Relaxed structures: Nb(110) on MgTiO3(10−14) (ilmenite structure)

The metal film is strained to fit the substrate, and the learned potential PET-MAD placed it. DFT then relaxed the substrate's upper half and the film's two nearest planes, with the rest of the film rigid.

The substrate's slab alone (16 Mg, 48 O and 16 Ti atoms), relaxed in r2SCAN+rVV10:
80
Lattice="-3.3125 8.3449 0 -8.9783 0 0 0 0 29.8822" pbc="T T F"
O -9.912 2.451 5.5
O -7.079 6.624 5.5
O -7.519 4.124 6.15
O -4.687 8.296 6.15
O -3.63 3.217 6.184
O -9.776 7.39 6.184
Ti -2.428 1.843 6.478
Ti -8.574 6.015 6.478
Mg -5.585 3.898 6.618
Mg -11.731 8.07 6.618
Ti -8.815 3.041 6.797
Ti -5.982 7.214 6.797
O -3.748 0.54 7.119
Mg -5.741 0.718 7.057
O -9.894 4.713 7.119
Mg -2.908 4.89 7.057
O -7.707 1.461 7.176
O -4.874 5.633 7.176
O -1.518 2.239 8
O -7.664 6.412 8
O -5.585 2.595 8.139
O -2.752 6.767 8.139
O -6.142 0.107 8.94
O -8.263 3.429 8.873
O -3.309 4.28 8.94
O -5.43 7.602 8.873
Ti -7.271 1.909 9.178
Mg -10.276 3.95 9.203
Ti -4.438 6.082 9.178
Mg -7.443 8.123 9.203
Mg -1.51 1.04 9.638
Ti -4.569 3.1 9.631
Mg -7.656 5.212 9.638
Ti -10.715 7.272 9.631
O -8.501 0.7 9.895
O -3.553 1.576 9.95
O -5.668 4.873 9.895
O -9.699 5.748 9.95
O -6.227 2.367 10.678
O -3.394 6.539 10.678
O -1.357 2.782 10.856
O -7.502 6.955 10.856
O -1.916 0.275 11.637
O -4.03 3.571 11.582
O -8.061 4.447 11.637
O -10.176 7.743 11.582
Ti -3.014 2.047 11.901
Mg -6.073 4.107 11.894
Ti -9.159 6.219 11.901
Mg -12.219 8.279 11.894
Mg -6.286 1.196 12.328
Mg -3.453 5.368 12.328
Ti -9.29 3.238 12.355
Ti -6.457 7.411 12.355
O -4.274 0.867 12.592
O -10.42 5.039 12.592
O -8.3 1.716 12.659
O -5.467 5.889 12.659
O -2 2.551 13.394
O -8.146 6.723 13.394
O -6.065 2.906 13.531
O -3.232 7.079 13.531
O -6.67 0.432 14.411
O -8.855 3.684 14.353
O -3.837 4.604 14.411
O -6.022 7.857 14.353
Mg -4.677 0.254 14.474
Mg -1.844 4.427 14.474
Ti -7.749 2.103 14.734
Ti -4.916 6.275 14.734
Mg -2.001 1.247 14.913
Mg -8.146 5.42 14.913
Ti -5.157 3.301 15.053
Ti -11.303 7.474 15.053
O -3.956 1.926 15.347
O -10.101 6.099 15.347
O -9.045 1.021 15.382
O -6.212 5.194 15.382
O -6.651 2.693 16.03
O -3.818 6.865 16.03

The strained film alone (36 Nb atoms), relaxed in r2SCAN+rVV10:
36
Lattice="-3.3125 8.3449 0 -8.9783 0 0 0 0 29.8822" pbc="T T F"
Nb -1.962 0.799 18.602
Nb -5.322 1.726 18.602
Nb -8.683 2.653 18.602
Nb -3.066 3.58 18.602
Nb -6.427 4.507 18.602
Nb -9.787 5.435 18.602
Nb -4.17 6.362 18.602
Nb -7.531 7.289 18.602
Nb -10.892 8.216 18.602
Nb -0.283 0.339 20.674
Nb -3.644 1.266 20.674
Nb -7.005 2.194 20.674
Nb -1.387 3.121 20.674
Nb -4.748 4.048 20.674
Nb -8.109 4.975 20.674
Nb -2.491 5.902 20.674
Nb -5.852 6.83 20.674
Nb -9.213 7.757 20.674
Nb -1.964 0.806 22.908
Nb -5.325 1.733 22.908
Nb -8.686 2.66 22.908
Nb -3.069 3.587 22.908
Nb -6.429 4.514 22.908
Nb -9.79 5.442 22.908
Nb -4.173 6.369 22.908
Nb -7.534 7.296 22.908
Nb -10.895 8.223 22.908
Nb -0.284 0.342 25.238
Nb -3.645 1.269 25.238
Nb -7.006 2.196 25.238
Nb -1.388 3.124 25.238
Nb -4.749 4.051 25.238
Nb -8.11 4.978 25.238
Nb -2.492 5.905 25.238
Nb -5.853 6.832 25.238
Nb -9.214 7.76 25.238
